Relaxed structures: amorphous Fe60B20Co20

A learned potential made each cell by melting and quenching, and DFT then relaxed it at 0 K.

A cell of the glass, with its volume free (20 B, 20 Co and 60 Fe atoms), relaxed in r2SCAN:
100
Lattice="10.1276 0 0 0 10.1276 0 0 0 10.1276" pbc="T T T"
B 5.153 8.074 0.047
Fe 0.34 5.781 0.131
Fe 7.743 1.112 0.182
Co 3.612 6.893 0.182
B 6.491 4.846 0.628
B 1.32 9.211 0.64
Co 1.784 1.107 0.724
B 5.825 1.896 0.835
Co 7.052 8.471 0.861
Fe 8.138 6.021 1.123
Fe 9.714 8.027 1.138
B 3.078 2.775 1.284
Fe 2.985 4.947 1.263
Fe 7.553 3.089 1.432
Fe 5.026 3.639 1.489
Co 1.863 7.452 1.637
Co 5.649 6.497 1.696
Co 4.072 1.118 1.842
Fe 9.812 4.161 1.84
B 2.61 9.618 1.826
Fe 9.999 1.753 1.914
Fe 4.47 8.682 1.882
B 1.57 3.126 2.02
Fe 6.31 0.47 2.165
B 10.113 6.259 2.209
Fe 8.492 10.035 2.325
B 3.603 6.758 2.476
Fe 0.611 9.548 2.626
Co 7.018 4.787 2.911
Fe 1.769 5.44 3.136
Fe 8.385 7.356 3.053
Fe 2.136 1.064 3.338
Co 3.224 3.178 3.262
Fe 4.505 5.115 3.434
Co 6.612 8.654 3.365
Fe 5.671 2.357 3.49
Fe 8.217 2.202 3.612
Fe 2.673 8.512 3.803
Fe 0.821 3.303 3.932
Fe 0.574 7.362 3.913
Fe 9.158 5.11 4.019
Fe 4.604 9.995 4.001
Fe 4.928 7.41 4.149
B 6.782 0.464 4.189
B 3.75 1.732 4.55
Fe 0.111 1.133 4.604
B 0.852 9.302 4.746
Fe 8.711 9.364 4.653
B 2.621 4.425 4.776
Fe 7.056 6.422 4.921
Fe 6.973 3.822 5.142
Fe 3.051 6.465 5.195
Fe 4.578 3.558 5.282
B 5.202 5.471 5.336
Co 0.915 5.259 5.636
Fe 2.401 0.351 5.713
Fe 9.445 3.067 5.744
Co 9.233 7.348 5.727
Fe 5.328 1.227 5.816
Co 7.783 1.195 5.809
Fe 6.406 9.032 5.808
Fe 2.386 2.723 5.992
Co 3.967 8.811 6.087
Fe 1.505 7.935 6.256
Co 8.598 5.053 6.47
B 0.707 1.751 6.595
Co 5.216 6.929 6.651
Fe 0.318 9.827 6.824
Fe 3.457 4.838 6.89
B 1.949 6.194 7.166
Fe 6.137 4.896 7.257
Co 7.538 6.942 7.315
Co 8.192 9.314 7.388
Fe 7.742 3.071 7.506
Fe 4.769 2.793 7.562
B 9.721 8.094 7.621
B 2.37 9.334 7.626
Fe 0.59 3.739 7.74
Fe 4.17 0.275 7.796
Co 9.291 1.427 7.843
Fe 10.115 6.167 7.827
Fe 6.624 0.939 7.978
Fe 3.435 7.44 8.038
Fe 1.904 1.312 8.316
B 2.813 3.39 8.278
Fe 5.875 8.571 8.281
Co 2.215 5.407 8.944
Fe 1.201 8 9.033
Fe 8.266 4.913 9.098
B 7.504 9.544 9.241
Fe 4.422 4.681 9.329
Fe 8.516 7.599 9.293
Fe 6.355 3.194 9.415
Fe 6.16 6.38 9.354
Fe 3.986 2.016 9.671
Fe 9.435 2.755 9.733
Fe 9.72 9.979 9.712
Co 3.216 9.386 9.8
Fe 5.494 0.061 10.025
Fe 1.627 3.361 10.022

A cell of the glass, with its volume free (20 B, 20 Co and 60 Fe atoms), relaxed in r2SCAN:
100
Lattice="10.1211 0 0 0 10.1211 0 0 0 10.1211" pbc="T T T"
B 9.232 4.225 0.005
Fe 3.413 5.736 0.03
Fe 10.037 2.038 0.189
Fe 3.802 2.777 0.311
Fe 9.841 6.341 0.298
Fe 5.978 9.212 0.327
Fe 5.904 1.601 0.405
Co 8.11 0.539 0.495
Fe 5.605 4.524 0.723
Co 5.907 6.877 0.732
Co 7.763 3.098 0.95
Fe 1.826 0.517 1.205
Fe 1.889 8.064 1.446
Fe 7.851 5.683 1.46
Fe 7.99 8.389 1.507
Fe 4.03 9.628 1.676
Fe 1.547 2.794 1.926
Fe 1.601 5.694 1.92
Fe 9.769 4.298 1.978
Fe 3.544 4.238 2.167
Fe 3.935 6.811 2.185
Co 9.344 1.665 2.332
Fe 5.732 2.928 2.465
Fe 10.002 9.584 2.459
Fe 6.779 0.456 2.589
Fe 9.719 7.101 2.748
B 7.589 4.049 2.796
Fe 3.574 1.633 2.95
B 7.496 6.931 3.049
Fe 5.862 5.456 3.089
Fe 5.8 8.226 3.114
B 2.203 9.648 3.092
B 7.595 2.383 3.257
B 3.498 8.471 3.391
Co 1.69 7.534 3.744
B 0.616 5.432 3.823
Fe 1.131 1.211 3.929
Co 8.617 5.418 3.959
Co 8.095 8.611 3.968
Fe 9.567 3.27 4.113
Co 1.861 3.517 4.123
Co 2.884 5.554 4.082
Co 4.458 3.618 4.24
Fe 4.601 9.91 4.333
Fe 8.476 0.865 4.399
Fe 5.86 1.679 4.596
Co 0.185 9.204 4.832
B 6.674 9.819 4.757
Fe 7 3.802 4.914
Co 6.789 6.643 4.992
Fe 4.265 7.183 4.98
B 5.277 5.231 5.086
Fe 2.522 9.338 5.283
Co 3.212 1.961 5.367
Co 9.443 7.099 5.506
Co 0.607 4.861 5.757
Fe 3.472 4.536 6.115
B 9.455 0.512 6.154
Fe 2.1 6.99 6.151
B 1.634 3.163 6.286
Fe 5.643 8.641 6.273
Fe 9.288 2.796 6.395
Fe 8.027 9.035 6.394
Fe 1.322 0.966 6.463
Fe 7.335 1.309 6.505
Co 8.383 5.159 6.478
Co 5.248 2.853 6.641
B 7.397 6.977 6.822
Fe 4.288 0.541 6.891
B 7.254 3.489 7.006
Fe 5.963 5.337 7.008
B 0.456 6.449 7.138
Fe 0.315 8.8 7.226
Fe 4.031 6.759 7.696
Fe 2.794 8.87 7.685
Fe 2.016 5.059 7.808
Co 2.923 2.385 7.866
Fe 9.263 0.725 8.156
Fe 0.708 2.785 8.175
Fe 8.949 7.121 8.152
B 4.837 8.984 8.246
Fe 9.818 4.904 8.284
Fe 6.311 0.438 8.401
Co 4.1 4.265 8.505
Fe 6.308 7.55 8.46
B 4.803 2.003 8.561
Fe 8.369 2.821 8.687
Fe 1.428 0.489 8.797
Fe 6.173 3.399 8.831
Fe 1.512 7.12 8.984
Fe 8.077 9.075 8.994
Fe 7.54 5.309 9.142
B 5.415 5.737 9.099
Fe 3.814 0.41 9.435
Co 3.948 7.99 9.824
B 2.27 9.085 9.837
B 1.974 2.129 9.854
B 7.835 7.211 9.98
Fe 1.466 4.218 10.086
Fe 0.071 8.959 10.056

A cell of the glass, with its volume free (20 B, 20 Co and 60 Fe atoms), relaxed in r2SCAN:
100
Lattice="10.1237 0 0 0 10.1237 0 0 0 10.1237" pbc="T T T"
Co 0.514 9.934 0.029
B 9.501 7.933 0.053
Fe 5.43 7.152 0.366
B 2.478 0.676 0.705
Fe 8.357 4.039 0.725
B 6.372 9.009 0.663
B 3.389 7.466 0.816
Co 4.346 9.357 0.835
B 6.782 2.461 0.867
Fe 7.771 6.821 0.933
Fe 8.383 9.39 0.985
Fe 6.188 4.677 1.06
Fe 9.962 5.922 1.139
Fe 8.548 1.501 1.445
Fe 2.345 2.805 1.382
Fe 3.894 5.383 1.378
B 1.484 4.759 1.716
Fe 4.856 2.876 1.821
Fe 6.026 0.656 1.93
Fe 2.006 6.654 2.01
Fe 0.788 0.875 2.054
Fe 10.091 8.179 2.072
Fe 2.363 8.989 2.143
B 6.118 6.322 2.254
Fe 10.109 3.461 2.354
Fe 3.51 0.931 2.606
Fe 4.451 7.543 2.692
Fe 7.187 8.348 2.717
Fe 7.356 3.145 2.834
B 9.081 9.804 2.946
Co 8.013 5.563 3.034
Co 2.556 4.379 3.285
Fe 5.108 4.727 3.428
B 3.663 2.777 3.605
Fe 0.393 5.725 3.556
B 1.332 7.717 3.688
Co 9.365 1.558 3.823
Fe 7.372 0.458 3.941
Fe 5.109 9.56 3.91
Fe 1.618 2.257 4.023
Co 0.8 9.714 4.063
Fe 5.533 2.103 4.163
Fe 9.143 7.741 4.247
Fe 3.09 6.427 4.265
Fe 6.211 6.793 4.273
B 7.561 2.424 4.714
Co 2.952 8.896 4.662
Fe 9.381 3.66 4.818
Co 3.603 1.18 5.146
Fe 6.788 4.37 5.097
Fe 7.195 8.695 5.334
Co 3.922 3.771 5.434
B 0.331 1.389 5.518
Fe 1.492 4.725 5.506
B 5.038 5.615 5.51
Co 0.995 7.603 5.73
Fe 9.18 5.744 5.786
Fe 9.338 9.755 5.822
Fe 4.767 7.946 5.899
Co 5.671 0.156 6.22
Co 8.598 1.903 6.259
Fe 1.739 0 6.385
Fe 1.861 2.455 6.396
Co 6.794 6.387 6.527
Fe 6.258 2.401 6.558
Fe 3.295 5.983 6.595
B 3.776 9.789 6.698
Fe 8.629 7.634 7.064
Fe 7.934 4.209 7.235
B 6.463 8.425 7.225
Fe 5.214 4.53 7.408
Fe 2.804 8.071 7.448
Fe 4.024 1.76 7.548
Fe 0.194 3.68 7.533
Co 7.751 0.001 7.596
Fe 1.071 6.154 7.608
Co 2.676 4.107 7.747
Fe 0.127 1.089 7.824
Fe 0.33 8.72 8.041
Fe 5.171 6.969 8.117
B 5.961 1.177 8.182
Co 5.05 9.422 8.423
Co 8.204 2.277 8.623
Fe 2.583 9.894 8.882
Fe 2.056 2.105 9.019
B 9.093 4.23 9.032
Fe 7.14 5.543 8.989
Co 9.361 6.309 8.983
Fe 7.444 8.243 9.093
Fe 6.075 3.136 9.16
Fe 3.231 6.031 9.154
B 8.841 0.501 9.428
B 3.714 8.1 9.356
B 5.163 5.234 9.482
Co 3.85 3.675 9.69
Co 6.822 0.646 9.83
Fe 1.24 4.558 9.796
Fe 1.465 7.588 9.879
Fe 10.104 2.462 10.043
Fe 4.386 1.37 10.055

A cell of the glass, with its volume free (20 B, 20 Co and 60 Fe atoms), relaxed in r2SCAN:
100
Lattice="10.1285 0 0 0 10.1285 0 0 0 10.1285" pbc="T T T"
Fe 7.142 4.334 0.116
Co 6.883 9.582 0.132
Co 9.488 2.509 0.243
Fe 7.228 1.753 0.305
Fe 6.605 7.262 0.372
B 1.578 2.434 0.803
Fe 4.477 6.06 0.836
Fe 9.152 9.822 0.755
Fe 2.862 10.119 0.757
Co 5.054 0.955 0.951
Fe 1.844 6.206 0.996
Fe 9.577 4.825 1.077
Fe 4.96 3.493 1.159
Fe 9.548 7.365 1.445
B 5.638 9.03 1.536
Fe 2.504 4.079 1.672
Fe 0.787 0.891 1.801
B 1.006 9.011 1.791
Co 3.182 8.027 1.858
B 8.869 1.459 1.964
Co 7.604 5.894 1.978
Fe 7.574 3.119 2.229
Fe 7.046 0.586 2.531
Fe 3.003 1.887 2.472
Fe 0.308 3.008 2.507
Fe 7.411 8.346 2.718
Fe 5.278 7.335 2.754
Fe 4.532 9.912 3.037
Co 5.36 2.248 3.127
B 3.988 3.733 3.107
Co 0.599 5.337 3.125
Co 1.186 7.544 3.089
Fe 5.855 4.785 3.166
Fe 9.562 9.563 3.197
Co 3.314 5.804 3.304
Co 2.225 9.759 3.316
Fe 8.468 4.549 3.764
B 6.964 6.503 3.866
Fe 8.815 1.969 4.054
Fe 2.208 3.832 4.094
Co 8.976 7.034 4.134
Fe 1.189 1.387 4.334
B 5.872 0.772 4.411
Co 3.158 7.849 4.491
B 0.159 3.441 4.613
Fe 7.692 9.898 4.751
Fe 5.078 6.551 4.932
Fe 3.901 1.544 5.046
Fe 6.711 2.671 5.02
B 9.894 5.189 5.101
Fe 4.579 4.002 5.211
Fe 1.161 6.539 5.182
Fe 0.533 8.783 5.178
Co 5.077 9.166 5.162
B 9.56 0.45 5.294
Fe 7.017 5.209 5.565
B 10.032 2.123 5.828
Fe 6.973 7.76 5.752
Fe 2.631 9.733 5.816
Fe 3.046 5.726 6.115
Fe 1.883 2.91 6.174
Co 8.958 3.836 6.189
B 2.44 7.742 6.456
Fe 6.241 0.46 6.583
Fe 9.049 6.503 6.63
Co 8.273 1.56 6.675
B 4.208 0.207 6.896
Fe 8.706 9.099 6.857
Fe 0.612 0.461 6.976
Fe 5.186 5.66 7.112
Fe 4.385 8.004 7.121
Fe 4.804 2.503 7.27
Fe 0.842 5.119 7.256
Fe 6.853 3.718 7.519
Fe 0.735 7.827 7.531
Co 2.72 1.441 7.685
Fe 0.151 2.637 7.915
Fe 2.994 4.072 7.924
Fe 6.487 8.572 8.166
B 6.74 1.696 8.27
Fe 7.249 6.247 8.256
Fe 2.691 9.275 8.305
B 8.271 2.615 8.643
B 0.123 9.456 8.636
Fe 8.584 0.55 8.723
Co 8.958 4.534 8.662
Fe 2.938 6.521 8.703
Co 4.949 0.512 8.762
B 5.189 6.806 8.906
Fe 5.051 4.584 9.111
Fe 8.739 8.068 9.142
B 5.597 2.564 9.334
Co 0.208 6.315 9.274
Fe 1.123 1.003 9.426
Fe 1.232 4.066 9.644
Fe 3.413 2.43 9.766
Co 4.467 8.457 9.926
B 3.2 4.699 10.001
Fe 1.254 8.382 10.009
B 8.389 6.157 10.078
